Relaxed point defects in SrSnCu2Se4 (Ama2)

Each is one defect in a periodic cell, named by the atoms that it adds and removes. Nearby atoms may have rearranged, and its site needn't be the most stable one. Unless it was free, the lattice is the bulk crystal's, which may come from another functional.

Se in place of one Sr atom (Cu12Se25Sn6Sr5, charge -2), relaxed in r2SCAN+rVV10:
48
Lattice="0 10.7586 0 10.9175 0 0 0 5.3793 -10.0454" pbc="T T T"
Sr 5.52 5.369 -9.885
Se 2.747 4.739 -8.531
Se 8.204 6.063 -8.548
Se 0.72 8.243 -8.433
Se 4.675 8.258 -8.368
Se 6.225 13.28 -8.413
Se 10.158 13.257 -8.423
Se 2.734 11.819 -8.213
Se 8.173 9.772 -8.119
Cu 1.411 13.77 -7.473
Sn 2.665 6.992 -7.356
Cu 6.888 7.746 -7.402
Cu 9.507 7.758 -7.405
Cu 4.038 13.814 -7.381
Sn 8.223 14.547 -7.378
Sr 5.437 10.792 -6.65
Sr 10.89 10.786 -6.65
Se 0.723 2.884 -5.159
Se 2.725 10.134 -5.156
Se 4.711 2.873 -5.083
Se 6.182 7.925 -5.086
Se 10.135 8.03 -5.075
Se 8.105 11.446 -5.087
Se 8.137 4.459 -4.887
Se 2.726 6.435 -4.86
Cu 9.429 2.535 -4.176
Cu 1.434 8.376 -4.033
Cu 4.035 8.396 -3.987
Sn 2.699 12.438 -3.998
Cu 6.872 2.485 -3.92
Sn 8.111 9.151 -3.928
Sr 0.035 5.498 -3.406
Sr 5.416 5.398 -3.234
Se 10.235 2.753 -1.925
Se 2.657 4.725 -1.78
Se 8.284 5.994 -1.78
Se 0.709 8.307 -1.754
Se 4.699 8.193 -1.68
Se 10.852 11.217 -1.662
Se 3.297 1.011 -1.64
Se 6.191 2.627 -1.62
Se 7.984 9.658 -1.458
Sn 2.651 7.023 -0.659
Cu 6.87 7.665 -0.699
Cu 9.493 7.867 -0.69
Cu 3.83 3.05 -0.562
Sn 8.221 3.712 -0.547
Cu 1.429 1.766 -0.363

Se in place of one Sr atom (Cu12Se25Sn6Sr5, charge -4), relaxed in r2SCAN+rVV10:
48
Lattice="0 10.7586 0 10.9175 0 0 0 5.3793 -10.0454" pbc="T T T"
Sr 5.467 5.39 -9.98
Se 8.169 6.027 -8.51
Se 2.821 4.707 -8.445
Se 0.75 8.308 -8.374
Se 10.147 13.197 -8.392
Se 4.715 8.173 -8.345
Se 6.197 13.354 -8.348
Se 8.167 9.766 -8.129
Se 2.787 11.772 -8.079
Cu 1.413 13.764 -7.476
Cu 9.494 7.767 -7.446
Sn 2.665 6.981 -7.307
Cu 6.898 7.711 -7.299
Sn 8.246 14.532 -7.304
Cu 4.034 13.797 -7.157
Sr 5.475 10.759 -6.696
Sr 10.913 10.789 -6.478
Se 2.908 10.055 -5.287
Se 0.745 3.083 -5.175
Se 8.018 11.474 -5.204
Se 10.112 7.767 -5.141
Se 6.278 8.01 -4.968
Se 4.57 2.712 -4.867
Se 8.125 4.42 -4.808
Se 2.754 6.453 -4.814
Cu 9.528 2.417 -4.136
Cu 6.872 2.444 -3.975
Cu 4.004 8.375 -3.951
Cu 1.25 8.672 -4.029
Sn 8.355 9.255 -3.905
Sn 2.351 12.185 -3.881
Se 0.08 10.78 -3.399
Sr 5.387 5.367 -3.35
Sr 0.017 5.406 -3.22
Se 10.168 2.669 -1.756
Se 8.091 6.132 -1.798
Se 2.767 4.654 -1.712
Se 0.733 8.08 -1.696
Se 6.267 2.627 -1.638
Se 4.661 8.143 -1.644
Se 2.855 0.982 -1.396
Se 8.158 9.825 -1.399
Cu 1.377 2.728 -0.62
Cu 4.052 2.92 -0.618
Sn 8.266 3.865 -0.597
Cu 6.899 7.895 -0.615
Cu 9.508 7.915 -0.631
Sn 2.658 6.932 -0.529

Se in place of one Sr atom (Cu12Se25Sn6Sr5, charge -1, atomic moments summing to 0.7 μB), loosely relaxed in r2SCAN+rVV10:
48
Lattice="0 10.7586 0 10.9175 0 0 0 5.3793 -10.0454" pbc="T T T"
Sr 5.499 5.384 -9.926
Se 2.725 4.743 -8.549
Se 8.211 6.08 -8.543
Se 4.675 8.242 -8.4
Se 0.724 8.306 -8.393
Se 6.233 13.326 -8.429
Se 10.172 13.252 -8.408
Se 2.766 11.831 -8.213
Se 8.167 9.792 -8.11
Sn 2.668 6.99 -7.37
Cu 6.884 7.756 -7.409
Cu 9.505 7.776 -7.395
Cu 1.421 13.765 -7.448
Cu 4.044 13.838 -7.402
Sn 8.25 14.565 -7.389
Sr 5.419 10.796 -6.693
Sr 0 10.802 -6.616
Se 0.741 2.879 -5.122
Se 4.73 2.901 -5.101
Se 6.176 7.915 -5.106
Se 10.151 8.016 -5.068
Se 2.733 10.157 -5.132
Se 8.113 11.402 -5.115
Se 8.182 4.437 -4.885
Se 2.732 6.459 -4.872
Cu 9.45 2.456 -4.188
Cu 6.883 2.458 -4.005
Cu 1.442 8.397 -4.006
Cu 4.04 8.404 -4.006
Sn 2.744 12.471 -4.005
Sn 8.12 9.113 -3.946
Sr 0.049 5.483 -3.393
Sr 5.435 5.412 -3.274
Se 10.127 2.636 -1.883
Se 2.701 4.742 -1.786
Se 8.276 5.962 -1.752
Se 6.181 2.588 -1.703
Se 4.725 8.223 -1.705
Se 0.734 8.252 -1.72
Se 3.054 1.007 -1.587
Se 8.067 9.669 -1.47
Se 10.78 11.105 -1.436
Cu 6.872 7.654 -0.703
Cu 9.498 7.834 -0.655
Cu 3.925 3.028 -0.633
Sn 2.716 7.03 -0.648
Sn 8.143 3.702 -0.519
Cu 1.29 2 -0.41

Se in place of one Sr atom (Cu12Se25Sn6Sr5, charge -3, atomic moments summing to 0.8 μB), loosely relaxed in r2SCAN+rVV10:
48
Lattice="0 10.7586 0 10.9175 0 0 0 5.3793 -10.0454" pbc="T T T"
Sr 5.45 5.393 -9.959
Se 8.169 6.011 -8.484
Se 2.77 4.719 -8.438
Se 0.743 8.313 -8.382
Se 10.153 13.207 -8.392
Se 4.702 8.18 -8.347
Se 6.193 13.341 -8.346
Se 2.769 11.811 -8.171
Se 8.17 9.757 -8.149
Cu 9.499 7.754 -7.444
Cu 1.409 13.739 -7.426
Sn 2.649 6.995 -7.311
Cu 6.897 7.718 -7.312
Sn 8.248 14.517 -7.305
Cu 4.027 13.806 -7.208
Sr 5.452 10.766 -6.713
Sr 10.906 10.775 -6.526
Se 2.895 10.079 -5.244
Se 7.991 11.432 -5.175
Se 0.748 3.055 -5.136
Se 10.104 7.777 -5.126
Se 6.28 7.973 -4.988
Se 4.584 2.748 -4.909
Se 8.179 4.341 -4.796
Se 2.724 6.498 -4.8
Cu 9.603 2.184 -4.041
Cu 6.864 2.439 -3.978
Cu 4.067 8.388 -3.97
Cu 1.29 8.643 -4.026
Sn 8.335 9.223 -3.867
Sn 2.441 12.241 -3.875
Sr 5.41 5.373 -3.355
Se 0.042 10.804 -3.442
Sr 0.003 5.41 -3.225
Se 8.115 6.121 -1.778
Se 6.242 2.605 -1.658
Se 10.168 2.704 -1.69
Se 2.761 4.682 -1.726
Se 0.73 8.108 -1.702
Se 4.684 8.193 -1.658
Se 2.834 1.005 -1.392
Se 8.134 9.83 -1.372
Cu 1.404 2.814 -0.62
Cu 4.052 2.94 -0.619
Sn 8.209 3.853 -0.606
Sn 2.688 6.976 -0.601
Cu 6.888 7.866 -0.605
Cu 9.498 7.928 -0.632

Se in place of one Cu atom (Cu11Se25Sn6Sr6, charge +1), loosely relaxed in r2SCAN+rVV10:
48
Lattice="0 10.7586 0 10.9175 0 0 0 5.3793 -10.0454" pbc="T T T"
Sr 10.897 5.395 -10.043
Se 2.734 4.702 -8.626
Se 8.189 6.031 -8.477
Se 4.775 8.171 -8.454
Se 6.208 13.33 -8.532
Se 0.794 8.177 -8.434
Se 10.15 13.363 -8.373
Se 8.261 9.744 -8.215
Se 2.768 11.761 -8.217
Cu 4.067 13.766 -7.469
Sn 2.793 6.948 -7.384
Cu 9.552 7.758 -7.401
Cu 1.484 13.748 -7.424
Cu 6.964 7.787 -7.319
Sn 8.146 14.519 -7.3
Sr 0.013 10.803 -6.773
Sr 5.582 10.794 -6.789
Se 2.811 10.213 -5.425
Se 4.794 2.823 -5.174
Se 8.266 11.408 -5.166
Se 0.752 2.824 -5.143
Se 6.143 8.018 -5.078
Se 2.834 6.248 -4.981
Se 10.158 7.88 -5.015
Se 8.224 4.42 -4.829
Cu 6.937 2.389 -4.088
Sn 2.783 12.437 -4.092
Cu 9.516 2.423 -4.04
Cu 3.586 8.342 -4.04
Sn 8.117 9.162 -3.967
Se 1.077 9.075 -3.54
Sr 5.462 5.375 -3.43
Sr 0.108 5.321 -3.339
Se 6.224 2.499 -1.796
Se 2.796 4.64 -1.812
Se 8.161 5.994 -1.83
Se 4.619 8.239 -1.848
Se 10.207 2.572 -1.743
Se 2.749 0.966 -1.636
Se 8.179 9.752 -1.489
Se 0.563 7.974 -1.393
Cu 6.746 7.73 -0.828
Cu 1.487 2.887 -0.7
Cu 4.074 2.897 -0.701
Sn 8.18 3.712 -0.656
Sn 2.818 6.903 -0.636
Cu 9.227 7.747 -0.52
Sr 5.47 10.756 -0.011

Se in place of one Cu atom (Cu11Se25Sn6Sr6, charge +2, atomic moments summing to 0.8 μB), loosely relaxed in r2SCAN+rVV10:
48
Lattice="0 10.7586 0 10.9175 0 0 0 5.3793 -10.0454" pbc="T T T"
Sr 5.419 16.129 -10.038
Sr 10.881 16.117 -10.016
Se 0.631 8.232 -8.557
Se 8.139 6.021 -8.545
Se 4.683 8.262 -8.513
Se 6.185 13.38 -8.467
Se 2.679 4.814 -8.393
Se 10.162 13.317 -8.386
Se 8.195 9.735 -8.242
Se 2.771 11.816 -8.153
Cu 6.816 7.777 -7.463
Sn 2.638 7.186 -7.413
Cu 9.399 7.743 -7.392
Cu 1.431 13.759 -7.378
Cu 4.045 13.824 -7.399
Sn 8.172 14.539 -7.321
Sr 5.645 10.837 -6.836
Sr 10.878 10.712 -6.7
Se 2.976 10.259 -5.502
Se 0.719 2.781 -5.103
Se 4.731 2.943 -5.114
Se 10.058 7.791 -5.136
Se 6.162 7.891 -5.125
Se 8.206 11.351 -5.146
Se 8.18 4.355 -4.846
Se 2.531 6.708 -4.807
Cu 6.875 2.354 -4.136
Cu 9.46 2.364 -4.06
Sn 2.778 12.44 -4.079
Cu 4.203 8.629 -4.008
Sn 8.182 9.048 -4.004
Se 1.852 8.772 -3.585
Sr 10.848 5.29 -3.334
Sr 5.498 5.361 -3.316
Se 2.742 4.647 -1.886
Se 6.194 2.467 -1.815
Se 10.144 2.486 -1.773
Se 8.171 5.972 -1.788
Se 4.771 8.121 -1.701
Se 2.701 0.927 -1.641
Se 0.662 7.909 -1.513
Se 8.192 9.701 -1.519
Cu 1.428 2.914 -0.792
Cu 4.04 2.916 -0.785
Sn 8.155 3.664 -0.663
Cu 6.879 7.724 -0.687
Sn 2.822 6.841 -0.586
Cu 9.356 7.733 -0.561

Se in place of one Sn atom (Cu12Se25Sn5Sr6, charge +2), relaxed in r2SCAN+rVV10:
48
Lattice="0 10.7586 0 10.9175 0 0 0 5.3793 -10.0454" pbc="T T T"
Sr 0.015 5.374 -10.028
Se 8.197 6.037 -8.536
Se 0.772 8.179 -8.506
Se 4.69 8.169 -8.535
Se 10.184 13.339 -8.446
Se 6.197 13.351 -8.444
Se 2.735 4.866 -8.268
Se 8.204 9.771 -8.216
Se 2.751 11.923 -8.246
Cu 6.871 7.812 -7.5
Cu 9.512 7.79 -7.479
Cu 1.432 13.807 -7.386
Cu 4.054 13.809 -7.372
Sn 8.199 14.522 -7.347
Se 2.732 7.108 -7.239
Sr 5.441 10.744 -6.728
Sr 0.011 10.762 -6.707
Se 6.199 7.893 -5.163
Se 10.179 7.935 -5.151
Se 2.726 10.004 -5.15
Se 8.164 11.386 -5.172
Se 0.737 2.757 -5.098
Se 4.717 2.756 -5.076
Se 8.201 4.352 -4.857
Se 2.737 6.297 -4.666
Cu 6.898 2.372 -4.057
Cu 9.482 2.375 -4.068
Cu 4.042 8.254 -4.051
Cu 1.435 8.263 -4.043
Sn 8.173 9.093 -4.01
Sn 2.72 12.305 -4.003
Sr 5.5 5.356 -3.37
Sr 10.866 5.373 -3.392
Se 2.693 4.733 -1.891
Se 6.207 2.568 -1.75
Se 8.19 6.032 -1.808
Se 0.716 8.234 -1.757
Se 10.162 2.545 -1.744
Se 4.734 8.214 -1.746
Se 2.752 1.056 -1.502
Se 8.202 9.737 -1.522
Cu 4.047 3.031 -0.762
Cu 1.398 2.991 -0.725
Sn 2.715 7.028 -0.708
Cu 6.886 7.764 -0.704
Cu 9.486 7.771 -0.701
Sn 8.192 3.753 -0.643
Sr 5.461 10.754 -0.003

Se in place of one Sn atom (Cu12Se25Sn5Sr6, charge +1, atomic moments summing to 0.8 μB), loosely relaxed in r2SCAN+rVV10:
48
Lattice="0 10.7586 0 10.9175 0 0 0 5.3793 -10.0454" pbc="T T T"
Sr 0.016 5.384 -10.027
Sr 5.451 5.383 -10.033
Se 8.19 6.031 -8.53
Se 0.748 8.182 -8.523
Se 4.708 8.191 -8.543
Se 6.195 13.338 -8.445
Se 10.182 13.346 -8.443
Se 2.737 4.89 -8.262
Se 8.198 9.784 -8.218
Se 2.74 11.921 -8.244
Cu 6.867 7.813 -7.499
Cu 9.51 7.806 -7.486
Cu 1.434 13.821 -7.383
Cu 4.048 13.819 -7.375
Sn 8.191 14.516 -7.34
Se 2.731 7.117 -7.18
Sr 5.435 10.741 -6.735
Sr 0.019 10.752 -6.724
Se 6.196 7.894 -5.163
Se 10.179 7.926 -5.151
Se 2.731 10.016 -5.168
Se 8.173 11.376 -5.175
Se 0.738 2.761 -5.092
Se 4.717 2.764 -5.077
Se 8.199 4.369 -4.858
Se 2.734 6.271 -4.706
Cu 6.905 2.377 -4.064
Cu 9.478 2.377 -4.07
Cu 4.034 8.244 -4.057
Cu 1.442 8.255 -4.054
Sn 8.176 9.084 -4.013
Sn 2.723 12.306 -4.005
Sr 5.486 5.355 -3.358
Sr 10.886 5.368 -3.37
Se 6.216 2.54 -1.757
Se 2.716 4.739 -1.835
Se 8.185 6.022 -1.808
Se 0.716 8.221 -1.762
Se 4.733 8.226 -1.751
Se 10.165 2.547 -1.748
Se 2.741 1.027 -1.516
Se 8.196 9.741 -1.526
Cu 4.052 3.002 -0.767
Cu 1.41 2.986 -0.736
Sn 2.724 7.048 -0.697
Cu 6.888 7.766 -0.705
Cu 9.483 7.775 -0.7
Sn 8.188 3.749 -0.644

Sr in place of one Se atom (Cu12Se23Sn6Sr7, charge +2), loosely relaxed in r2SCAN+rVV10:
48
Lattice="0 10.7586 0 10.9175 0 0 0 5.3793 -10.0454" pbc="T T T"
Sr 0.077 5.439 -9.939
Sr 5.382 5.44 -9.937
Se 0.756 8.386 -8.669
Se 4.708 8.407 -8.673
Se 8.182 6.084 -8.519
Se 6.21 13.371 -8.388
Se 10.169 13.377 -8.382
Se 2.727 4.89 -8.281
Se 2.734 11.815 -8.283
Se 8.19 9.743 -8.127
Cu 6.787 7.797 -7.491
Cu 9.594 7.792 -7.492
Cu 1.436 13.729 -7.415
Cu 4.03 13.734 -7.411
Sn 8.185 14.587 -7.32
Sn 2.74 7.575 -7.23
Sr 5.498 10.762 -6.805
Sr 10.884 10.757 -6.81
Sr 2.718 5.103 -5.281
Se 6.148 7.719 -5.176
Se 10.222 7.724 -5.172
Se 2.734 9.992 -5.196
Se 8.189 11.272 -5.164
Se 0.753 2.808 -5.057
Se 4.698 2.811 -5.052
Se 8.187 4.301 -4.814
Cu 6.92 2.297 -4.086
Cu 9.468 2.314 -4.092
Cu 1.207 8.607 -4.037
Cu 4.266 8.623 -4.025
Sn 8.18 8.949 -3.991
Sn 2.724 12.259 -3.951
Sr 5.775 5.372 -3.024
Sr 10.59 5.37 -3.019
Se 2.73 4.867 -2.088
Se 6.233 2.486 -1.794
Se 10.137 2.481 -1.786
Se 0.69 8.234 -1.763
Se 4.753 8.251 -1.747
Se 2.731 1.046 -1.483
Se 8.18 6.049 -1.485
Se 8.189 9.761 -1.525
Cu 1.423 3.103 -0.947
Cu 4.027 3.089 -0.934
Sn 2.723 7.097 -0.701
Cu 6.885 7.917 -0.627
Cu 9.491 7.914 -0.62
Sn 8.181 3.625 -0.535

Sr in place of one Se atom (Cu12Se23Sn6Sr7, charge +4), relaxed in r2SCAN+rVV10:
48
Lattice="0 10.7586 0 10.9175 0 0 0 5.3793 -10.0454" pbc="T T T"
Se 8.172 6.025 -8.629
Se 0.81 7.716 -8.458
Se 6.24 13.36 -8.488
Se 10.233 13.508 -8.539
Se 4.651 7.797 -8.447
Se 8.208 9.692 -8.296
Se 2.767 11.556 -8.317
Cu 6.882 7.702 -7.518
Cu 9.507 7.7 -7.498
Cu 1.325 13.096 -7.406
Cu 4.148 13.209 -7.418
Sr 2.493 5.035 -7.272
Sn 8.201 14.589 -7.321
Sn 2.731 8.375 -6.808
Sr 5.682 10.627 -6.75
Sr 10.683 10.636 -6.738
Se 0.752 2.91 -5.208
Se 4.699 2.968 -5.211
Se 6.232 7.889 -5.186
Se 10.164 7.937 -5.164
Se 8.176 11.468 -5.162
Se 8.198 4.455 -4.859
Se 2.744 6.604 -4.832
Se 2.79 10.214 -4.819
Cu 6.886 2.491 -4.122
Cu 9.492 2.488 -4.13
Sn 8.171 9.121 -4.106
Cu 4.22 8.432 -3.957
Cu 1.305 8.461 -3.996
Sn 2.744 12.705 -3.897
Sr 5.493 5.42 -3.339
Sr 10.878 5.442 -3.348
Se 2.726 4.563 -1.893
Se 8.173 6.003 -1.857
Se 6.173 2.594 -1.829
Se 10.214 2.668 -1.834
Se 0.719 8.127 -1.73
Se 4.742 8.127 -1.685
Se 8.16 9.625 -1.63
Se 2.727 0.972 -1.499
Sn 2.722 6.878 -0.776
Cu 9.485 7.678 -0.753
Sn 8.176 3.723 -0.722
Cu 6.904 7.666 -0.712
Cu 1.426 2.929 -0.617
Cu 4.05 2.944 -0.619
Sr 10.676 10.776 -0.441
Sr 5.651 10.739 -0.316

Sr in place of one Se atom (Cu12Se23Sn6Sr7, charge -2), loosely relaxed in r2SCAN+rVV10:
48
Lattice="0 10.7586 0 10.9175 0 0 0 5.3793 -10.0454" pbc="T T T"
Sr 0.095 5.468 -9.976
Sr 5.494 5.477 -9.871
Se 0.653 8.615 -8.816
Se 4.695 8.594 -8.706
Se 10.144 13.313 -8.453
Se 8.238 6.163 -8.373
Se 6.229 13.436 -8.413
Se 2.761 4.943 -8.331
Se 2.74 11.88 -8.268
Se 8.098 9.674 -7.828
Cu 1.401 13.889 -7.551
Cu 9.722 7.825 -7.374
Cu 4.023 13.817 -7.406
Cu 6.626 7.736 -7.325
Sn 2.646 7.797 -7.264
Sn 8.229 14.598 -7.29
Sr 10.858 10.811 -6.651
Sr 5.478 10.896 -6.733
Se 5.332 6.902 -5.476
Sr 2.801 5.277 -5.352
Se 0.628 3.178 -5.292
Se 2.812 10.042 -5.233
Se 4.648 2.858 -5.055
Se 10.383 7.752 -5.084
Se 8.173 11.287 -5.052
Se 8.145 4.398 -4.788
Cu 9.497 2.381 -4.275
Cu 6.872 2.327 -4.15
Cu 4.159 8.439 -4.08
Cu 1.376 8.648 -4.019
Sn 7.975 8.775 -3.963
Sn 2.51 12.403 -3.765
Sr 10.62 5.339 -3.074
Sr 5.786 5.292 -2.995
Se 2.762 4.836 -2.119
Se 10.263 2.404 -1.99
Se 6.272 2.43 -1.826
Se 0.771 8.204 -1.763
Se 4.852 8.247 -1.785
Se 8.338 9.799 -1.496
Se 8.231 5.91 -1.388
Se 2.904 0.859 -1.236
Cu 1.51 2.945 -1.048
Cu 4.047 3.011 -0.969
Sn 2.821 7.067 -0.707
Cu 9.534 7.845 -0.703
Cu 6.992 7.932 -0.657
Sn 8.298 3.411 -0.375

Sr in place of one Se atom (Cu12Se23Sn6Sr7, charge +3, atomic moments summing to 0.8 μB), relaxed in r2SCAN+rVV10:
48
Lattice="0 10.7586 0 10.9175 0 0 0 5.3793 -10.0454" pbc="T T T"
Se 8.181 5.992 -8.632
Se 6.218 13.354 -8.507
Se 10.202 13.415 -8.532
Se 0.776 7.493 -8.439
Se 4.687 7.606 -8.425
Se 8.218 9.686 -8.293
Se 2.758 11.603 -8.343
Cu 6.92 7.693 -7.483
Cu 9.497 7.701 -7.479
Cu 1.318 13.13 -7.4
Cu 4.15 13.209 -7.399
Sr 2.593 5.039 -7.256
Sn 8.196 14.559 -7.333
Sn 2.709 8.385 -6.882
Sr 5.629 10.588 -6.766
Sr 10.739 10.619 -6.699
Se 0.765 2.938 -5.193
Se 4.68 2.99 -5.192
Se 6.213 7.914 -5.166
Se 8.163 11.48 -5.189
Se 10.174 7.957 -5.145
Se 8.192 4.471 -4.878
Se 2.76 10.368 -4.886
Se 2.742 6.595 -4.825
Cu 6.878 2.517 -4.142
Cu 9.491 2.511 -4.139
Sn 8.17 9.145 -4.113
Cu 1.389 8.542 -4.047
Cu 4.132 8.546 -4.039
Sn 2.741 12.713 -3.814
Sr 10.908 5.444 -3.363
Sr 5.456 5.437 -3.344
Se 8.176 5.997 -1.866
Se 6.175 2.596 -1.842
Se 10.222 2.654 -1.837
Se 2.719 4.551 -1.803
Se 0.714 8.136 -1.779
Se 4.734 8.158 -1.752
Se 8.165 9.641 -1.633
Se 2.737 0.975 -1.406
Sn 2.725 6.919 -0.799
Cu 9.48 7.693 -0.769
Sn 8.183 3.711 -0.725
Cu 6.89 7.674 -0.75
Cu 4.068 2.928 -0.572
Cu 1.424 2.891 -0.541
Sr 10.695 10.749 -0.421
Sr 5.651 10.733 -0.318

Sr in place of one Cu atom (Cu11Se24Sn6Sr7, charge +1), loosely relaxed in r2SCAN+rVV10:
48
Lattice="0 10.7586 0 10.9175 0 0 0 5.3793 -10.0454" pbc="T T T"
Sr 5.435 5.388 -10.041
Sr 10.817 5.334 -9.841
Se 2.707 4.742 -8.524
Se 8.143 6.022 -8.486
Se 0.732 8.148 -8.486
Se 4.701 8.19 -8.458
Se 6.2 13.376 -8.54
Se 8.241 9.736 -8.283
Se 10.087 13.406 -8.256
Se 2.818 11.767 -8.216
Cu 6.892 7.808 -7.485
Cu 4.068 13.779 -7.478
Cu 9.489 7.759 -7.389
Cu 1.487 13.721 -7.403
Sn 2.719 7.019 -7.316
Sn 8.085 14.567 -7.223
Sr 0.031 10.755 -6.888
Sr 5.629 10.823 -6.869
Se 3.065 10.261 -5.404
Se 4.809 2.974 -5.209
Se 6.311 7.844 -5.176
Se 8.236 11.38 -5.205
Se 10.224 8.016 -5.085
Se 0.756 13.502 -5.128
Se 8.196 4.401 -4.756
Se 2.729 6.567 -4.821
Cu 4.221 8.426 -4.256
Cu 6.888 2.331 -4.136
Sn 2.872 12.505 -4.122
Cu 9.482 2.365 -4.041
Sn 8.172 9.115 -4.009
Sr 0.024 5.303 -3.411
Sr 5.442 5.391 -3.383
Sr 1.436 9.245 -3.308
Se 2.777 4.58 -1.892
Se 6.176 2.449 -1.828
Se 8.09 5.989 -1.812
Se 4.557 8.279 -1.839
Se 2.663 0.941 -1.663
Se 10.171 2.494 -1.747
Se 8.194 9.723 -1.516
Se 0.437 7.56 -1.263
Cu 6.684 7.757 -0.865
Cu 1.456 2.881 -0.726
Cu 4.084 2.965 -0.701
Sn 8.142 3.681 -0.711
Sn 2.771 6.81 -0.642
Cu 9.075 7.729 -0.354

Sr in place of one Sn atom (Cu12Se24Sn5Sr7, charge -2), relaxed in r2SCAN+rVV10:
48
Lattice="0 10.7586 0 10.9175 0 0 0 5.3793 -10.0454" pbc="T T T"
Sr 0.034 5.445 -9.984
Sr 5.415 5.436 -9.987
Se 2.723 4.696 -8.656
Se 0.529 8.347 -8.588
Se 4.92 8.388 -8.618
Se 8.171 5.996 -8.533
Se 6.213 13.317 -8.452
Se 10.167 13.328 -8.444
Se 8.198 9.872 -8.167
Se 2.739 11.761 -8.171
Cu 6.915 7.784 -7.473
Cu 9.438 7.775 -7.442
Cu 1.442 13.778 -7.447
Cu 4.031 13.802 -7.441
Sn 8.184 14.496 -7.321
Sr 2.745 7.253 -7.184
Sr 0.017 10.733 -6.769
Sr 5.451 10.736 -6.771
Se 0.727 2.8 -5.151
Se 8.18 11.36 -5.194
Se 4.725 2.822 -5.142
Se 6.199 7.871 -5.145
Se 10.179 7.893 -5.125
Se 2.736 10.044 -5.14
Se 8.201 4.406 -4.857
Se 2.735 6.228 -4.554
Cu 6.911 2.404 -4.13
Cu 9.479 2.386 -4.114
Cu 4.033 8.246 -4.051
Cu 1.447 8.246 -4.045
Sn 8.179 9.066 -3.995
Sn 2.728 12.396 -4.034
Sr 0.086 5.336 -3.266
Sr 5.376 5.334 -3.259
Se 6.254 2.506 -1.844
Se 10.137 2.53 -1.826
Se 8.182 5.989 -1.809
Se 0.713 8.215 -1.733
Se 4.738 8.228 -1.727
Se 2.725 1.027 -1.561
Se 2.731 4.72 -1.607
Se 8.19 9.753 -1.512
Cu 4.071 2.937 -0.766
Cu 1.413 2.954 -0.722
Cu 6.901 7.764 -0.71
Cu 9.477 7.765 -0.704
Sn 8.184 3.706 -0.582
Sn 2.727 7.092 -0.572

Sr in place of one Sn atom (Cu12Se24Sn5Sr7, charge -1, atomic moments summing to 0.8 μB), loosely relaxed in r2SCAN+rVV10:
48
Lattice="0 10.7586 0 10.9175 0 0 0 5.3793 -10.0454" pbc="T T T"
Sr 0.049 5.436 -9.972
Sr 5.402 5.423 -9.986
Se 2.727 4.704 -8.627
Se 0.572 8.344 -8.609
Se 4.882 8.409 -8.634
Se 8.16 6.021 -8.53
Se 6.217 13.311 -8.454
Se 10.169 13.339 -8.44
Se 8.205 9.872 -8.17
Se 2.738 11.753 -8.202
Cu 6.883 7.811 -7.486
Cu 9.453 7.807 -7.474
Cu 1.445 13.77 -7.445
Cu 4.037 13.793 -7.449
Sn 8.182 14.509 -7.336
Sr 2.758 7.216 -7.055
Sr 0.018 10.741 -6.777
Sr 5.453 10.748 -6.772
Se 6.185 7.849 -5.158
Se 2.737 10.025 -5.156
Se 8.182 11.323 -5.208
Se 0.729 2.796 -5.142
Se 4.72 2.81 -5.137
Se 10.186 7.875 -5.143
Se 8.198 4.36 -4.854
Se 2.733 6.217 -4.365
Cu 6.897 2.342 -4.139
Cu 9.481 2.332 -4.13
Sn 2.727 12.377 -4.057
Cu 1.436 8.272 -4.02
Cu 4.04 8.263 -4.03
Sn 8.181 9.045 -4.012
Sr 5.465 5.321 -3.273
Sr 10.912 5.331 -3.278
Se 6.27 2.481 -1.84
Se 10.116 2.507 -1.829
Se 8.183 5.99 -1.783
Se 0.7 8.228 -1.728
Se 4.753 8.229 -1.726
Se 2.738 1.097 -1.575
Se 2.728 4.738 -1.633
Se 8.195 9.748 -1.53
Cu 1.357 3.001 -0.786
Cu 4.12 3.004 -0.81
Cu 6.91 7.778 -0.704
Cu 9.474 7.778 -0.694
Sn 8.184 3.704 -0.582
Sn 2.725 7.135 -0.58

Cu in place of one Se atom (Cu13Se23Sn6Sr6, charge +1), loosely relaxed in r2SCAN+rVV10:
48
Lattice="0 10.7586 0 10.9175 0 0 0 5.3793 -10.0454" pbc="T T T"
Sr 0.031 5.399 -9.962
Sr 5.429 5.398 -9.969
Se 2.731 4.717 -8.47
Se 8.176 5.985 -8.493
Se 0.833 8.085 -8.369
Se 4.621 8.107 -8.369
Se 6.224 13.261 -8.449
Se 10.149 13.275 -8.43
Se 2.735 11.688 -8.284
Se 8.197 9.702 -8.215
Cu 6.84 7.735 -7.468
Cu 9.529 7.723 -7.466
Cu 1.407 13.597 -7.485
Cu 4.062 13.604 -7.48
Sn 8.18 14.48 -7.295
Sn 2.74 6.985 -6.852
Sr 5.501 10.679 -6.806
Sr 10.879 10.673 -6.817
Cu 2.732 4.379 -6.05
Se 2.715 10.096 -5.209
Se 4.622 2.928 -5.076
Se 0.832 2.95 -5.083
Se 6.203 7.9 -5.124
Se 10.151 7.887 -5.114
Se 8.198 11.422 -5.125
Se 8.19 4.411 -4.826
Cu 6.891 2.464 -4.053
Cu 9.495 2.463 -4.049
Cu 1.196 8.748 -4.03
Cu 4.246 8.756 -4.036
Sn 8.182 9.126 -3.957
Sn 2.719 12.356 -3.928
Sr 5.506 5.412 -3.24
Sr 10.87 5.412 -3.224
Se 2.74 4.758 -1.868
Se 8.179 6.03 -1.758
Se 0.705 8.213 -1.775
Se 4.734 8.234 -1.774
Se 6.169 2.55 -1.747
Se 10.212 2.562 -1.733
Se 2.739 1.054 -1.471
Se 8.195 9.796 -1.471
Sn 8.182 3.7 -0.651
Sn 2.726 7.049 -0.682
Cu 6.899 7.824 -0.709
Cu 9.471 7.819 -0.684
Cu 1.448 3.029 -0.642
Cu 4.03 3.029 -0.638
